Relaxed structures from a DFT study of interstitial F in amorphous In-Ga-Zn oxide (In:Ga:Zn = 5:1:3)

They can include metastable forms and reference structures, such as a clean host or a free molecule. Learned potentials proposed many of the starting structures, and made any amorphous part.

A periodic cell (FGa8In40O96Zn24, charge -1), relaxed in r2SCAN:
169
Lattice="12.9703 0 0 0 12.9703 0 0 0 12.9703" pbc="T T T"
Ga 4.902 8.28 0.067
O 7.66 1.081 0.229
In 3.695 5.026 0.159
O 3.39 2.875 0.304
O 10.848 3.488 0.273
O 3.617 9.561 0.303
O 12.77 12.168 0.567
O 5.291 12.215 0.698
In 6.204 2.816 0.791
Zn 0.856 0.721 0.936
In 9.194 2.281 0.9
O 9.215 11.33 0.923
O 1.008 7.803 0.98
O 5.589 4.907 1.233
O 9.726 8.056 1.2
In 7.332 12.245 1.246
O 0.76 2.62 1.539
In 7.27 6.199 1.545
O 5.804 7.778 1.625
In 11.042 12.238 1.649
O 12.274 5.697 1.715
Zn 12.123 3.713 1.836
O 9.256 5.485 1.848
In 12.78 9.397 1.81
O 10.493 1.164 2.028
O 2.471 0.445 2.232
O 3.025 4.978 2.236
Zn 3.093 9.402 2.188
In 9.227 9.733 2.331
O 5.076 1.91 2.382
In 2.883 2.697 2.366
O 7.787 2.999 2.365
O 1.476 10.4 2.382
In 4.397 12.584 2.468
In 1.237 6.374 2.614
In 10.628 6.86 2.803
O 7.301 10.465 2.753
O 11.176 10.487 2.793
O 7.802 0.194 3.126
O 2.947 7.606 3.084
In 4.71 6.01 3.187
Zn 5.876 9.192 3.192
O 4.353 10.512 3.286
O 12.443 7.897 3.358
O 11.106 3.455 3.538
In 1.348 12.081 3.469
In 8.954 4.323 3.639
O 6.957 5.692 3.615
O 12.423 12.874 3.556
Zn 11.257 1.56 3.807
O 9.164 8.216 3.752
In 6.729 1.836 3.853
O 0.851 4.875 4.045
O 5.234 12.936 4.334
O 2.8 2.691 4.455
O 5.316 7.778 4.473
In 7.776 11.753 4.597
Zn 12.008 4.752 4.706
O 10.212 5.781 4.656
O 8.291 2.994 5.04
Ga 2.255 4.349 5.108
O 3.76 5.478 5.099
In 3.195 7.816 5.15
Ga 12.745 8.499 5.11
O 0.197 10.311 5.114
O 9.632 10.785 5.145
In 11.525 11.729 5.122
O 2.594 12.324 5.104
Zn 6.964 6.893 5.166
Ga 9.479 8.948 5.389
In 4.618 11.141 5.407
In 3.881 1.204 5.528
O 10.885 0.835 5.598
O 1.124 7.399 5.615
O 6.594 10.361 5.575
O 5.778 2.21 5.732
O 11.104 8.324 6.034
O 3.163 9.764 6.074
O 8.188 0.053 6.26
Zn 9.348 1.899 6.313
O 8.114 8.024 6.342
Zn 6.955 3.698 6.359
O 12.183 5.34 6.55
In 1.565 11.215 6.581
O 6.534 5.554 6.669
In 10.459 6.451 6.815
O 1.749 4.39 6.915
O 12.693 12.121 6.98
O 5.028 12.505 7.038
Ga 7.13 9.493 7.14
O 3.337 7.203 7.168
O 2.847 1.19 7.262
In 4.502 5.558 7.31
In 6.619 0.849 7.407
Zn 11.847 1.03 7.38
O 7.881 2.512 7.636
In 1.278 6.454 7.594
Zn 9.107 12.038 7.665
O 10.661 2.742 7.779
O 8.745 10.167 7.827
In 12.456 3.831 7.945
Zn 2.544 2.909 8.003
O 4.404 3.679 8.043
O 9.244 5.401 8.088
In 3.393 9.091 8.107
O 5.592 9.4 8.055
O 0.419 2.029 8.212
O 1.202 8.538 8.231
O 2.697 11.257 8.378
In 7.36 6.143 8.595
O 10.628 12.801 8.574
In 3.878 0.12 8.736
Zn 12.214 11.577 8.759
O 11.033 7.55 8.854
F 7.699 12.528 9.021
In 9.046 3.387 9.138
O 5.371 6.689 9.101
O 12.816 5.49 9.153
O 5.721 1.191 9.304
In 9.68 9.062 9.301
O 2.498 5.663 9.423
O 7.838 7.955 9.534
O 7.147 4.317 9.748
In 12.934 8.482 9.842
Zn 5.623 8.624 9.821
O 11.562 10.076 9.782
O 3.025 1.818 9.922
In 5.198 3.179 9.87
Zn 11.014 5.992 9.952
O 0.59 12.181 10.127
In 0.833 1.38 10.203
O 3.651 9.126 10.156
Ga 10.326 0.527 10.283
O 8.888 1.647 10.442
Zn 4.003 6.315 10.415
In 2.435 10.887 10.464
O 10.212 4.403 10.639
Ga 1.149 5.299 10.617
O 11.785 1.459 10.774
O 0.495 3.507 10.904
In 7.11 0.705 11.017
O 4 12.193 10.959
O 0.647 7.077 11.188
O 4.854 4.699 11.312
Zn 11.575 3.206 11.433
O 9.304 9.201 11.444
O 1.03 9.749 11.381
Zn 7.693 8.092 11.507
O 10.446 12.104 11.46
Zn 6.794 4.908 11.592
In 12.377 11.222 11.693
O 5.583 2.022 11.799
O 6.021 9.06 11.766
O 7.143 11.725 11.772
In 3.668 1.168 11.922
Zn 8.933 11.076 11.921
O 10.978 6.665 11.989
Zn 5.286 11.025 12.068
O 1.618 1.09 12.173
O 3.769 7.015 12.289
Zn 2.095 8.316 12.343
O 7.776 6.429 12.422
O 1.626 5.126 12.538
Ga 10.518 8.36 12.569
Zn 1.374 3.164 12.691
O 7.943 3.771 12.723
In 9.603 5.148 12.656
Zn 12.919 6.417 12.937
O 11.766 9.604 12.949

A periodic cell (FGa8In40O96Zn24, charge -1), relaxed in HSE06:
169
Lattice="12.9703 0 0 0 12.9703 0 0 0 12.9703" pbc="T T T"
In 3.73 5.01 0.107
Ga 4.872 8.267 0.07
O 7.681 1.027 0.233
O 3.389 2.879 0.276
O 10.872 3.487 0.286
O 3.552 9.492 0.338
O 12.77 12.195 0.552
In 6.272 2.732 0.739
O 5.399 12.065 0.764
Zn 0.906 0.722 0.904
In 9.23 2.242 0.851
O 5.731 4.796 0.867
O 9.216 11.296 0.934
O 0.989 7.795 0.996
O 9.79 8.056 1.23
In 7.385 12.23 1.315
O 0.811 2.624 1.537
In 7.213 6.126 1.568
O 5.721 7.72 1.649
In 11.057 12.207 1.634
O 12.282 5.69 1.74
Zn 12.172 3.706 1.817
In 12.763 9.374 1.844
O 9.22 5.474 1.884
O 10.463 1.108 2.028
O 2.499 0.443 2.219
O 3.147 5.04 2.197
Zn 3.057 9.426 2.215
O 5.115 1.897 2.327
In 2.933 2.719 2.331
O 7.842 2.971 2.349
In 9.243 9.704 2.353
O 1.429 10.409 2.417
In 4.416 12.588 2.43
In 1.235 6.387 2.608
In 10.621 6.842 2.814
O 7.346 10.441 2.814
O 11.168 10.48 2.79
O 7.775 0.178 3.182
In 4.63 6.174 3.248
O 2.876 7.645 3.161
Zn 5.857 9.228 3.203
O 4.332 10.539 3.29
O 12.434 7.881 3.387
O 11.181 3.398 3.528
In 1.367 12.111 3.459
In 9.121 4.192 3.591
O 6.72 5.732 3.574
O 12.431 12.833 3.571
Zn 11.272 1.499 3.799
In 6.736 1.857 3.828
O 9.178 8.191 3.766
O 0.898 4.893 4.022
O 5.159 0.004 4.308
O 2.849 2.749 4.404
O 5.255 7.886 4.539
O 10.241 5.724 4.624
In 7.821 11.746 4.641
Zn 12.06 4.735 4.688
O 8.316 3.007 5.027
Ga 2.274 4.375 5.12
O 3.733 5.544 5.138
Ga 12.712 8.465 5.147
In 11.537 11.711 5.145
O 2.548 12.335 5.12
Zn 6.893 6.911 5.16
In 3.131 7.87 5.217
O 0.157 10.265 5.172
O 9.652 10.758 5.172
Ga 9.46 8.921 5.405
In 4.592 11.185 5.392
In 3.878 1.247 5.486
O 10.88 0.81 5.597
O 6.568 10.446 5.617
O 5.795 2.227 5.687
O 1.091 7.386 5.69
O 11.064 8.256 6.049
O 3.154 9.809 6.108
O 8.199 0.068 6.284
Zn 9.341 1.903 6.335
Zn 6.97 3.723 6.327
O 8.048 8.067 6.316
O 12.152 5.253 6.54
In 1.541 11.213 6.584
O 6.54 5.577 6.668
In 10.473 6.386 6.814
O 1.756 4.406 6.914
O 12.678 12.096 6.998
O 5.001 12.554 7.006
Ga 7.108 9.525 7.145
O 2.856 1.28 7.202
O 3.345 7.249 7.209
In 4.522 5.613 7.286
In 6.601 0.873 7.373
Zn 11.821 1.011 7.381
O 7.838 2.546 7.648
In 1.312 6.457 7.651
Zn 9.083 12.026 7.701
O 10.629 2.738 7.794
O 8.731 10.151 7.863
Zn 2.588 2.968 8.02
O 4.438 3.745 8.03
In 12.44 3.806 7.963
O 9.212 5.399 8.055
In 3.405 9.14 8.135
O 5.59 9.429 8.081
O 0.371 2.007 8.209
O 1.225 8.546 8.269
O 2.672 11.312 8.386
In 7.36 6.148 8.615
O 10.614 12.789 8.592
In 3.835 0.167 8.668
Zn 12.194 11.57 8.783
O 11.03 7.543 8.873
F 7.627 12.533 8.972
In 9.04 3.394 9.148
O 12.816 5.476 9.133
O 5.381 6.711 9.087
O 5.683 1.217 9.263
In 9.672 9.034 9.318
O 2.471 5.671 9.419
O 7.842 7.935 9.573
In 5.327 3.221 9.794
O 7.187 4.358 9.807
In 12.939 8.501 9.848
Zn 5.636 8.639 9.838
O 11.548 10.059 9.798
O 2.951 1.794 9.853
Zn 11.052 6.006 9.993
O 0.567 12.183 10.147
In 0.795 1.376 10.19
O 3.676 9.207 10.165
Ga 10.324 0.52 10.295
O 8.869 1.619 10.406
Zn 4.012 6.284 10.378
In 2.438 10.932 10.473
O 10.221 4.411 10.629
Ga 1.138 5.305 10.623
O 11.765 1.472 10.779
O 0.489 3.519 10.901
In 7.102 0.685 10.976
O 3.991 12.224 10.997
O 4.806 4.651 11.217
O 0.611 7.074 11.182
Zn 11.571 3.221 11.427
O 1.041 9.763 11.363
Zn 7.697 8.067 11.545
O 9.313 9.18 11.466
O 10.459 12.101 11.475
Zn 6.73 4.88 11.722
In 12.382 11.21 11.705
O 7.166 11.717 11.663
In 3.654 1.244 11.814
O 5.604 1.992 11.765
O 6.022 9.047 11.805
Zn 8.939 11.068 11.925
O 10.975 6.648 12.027
Zn 5.342 11.056 12.021
O 1.625 1.118 12.138
O 3.786 6.993 12.248
Zn 2.081 8.325 12.356
O 1.637 5.135 12.532
O 7.795 6.411 12.475
Ga 10.538 8.357 12.583
Zn 1.385 3.174 12.676
O 8.046 3.684 12.662
In 9.596 5.132 12.666
Zn 12.916 6.408 12.946
O 11.791 9.597 12.964
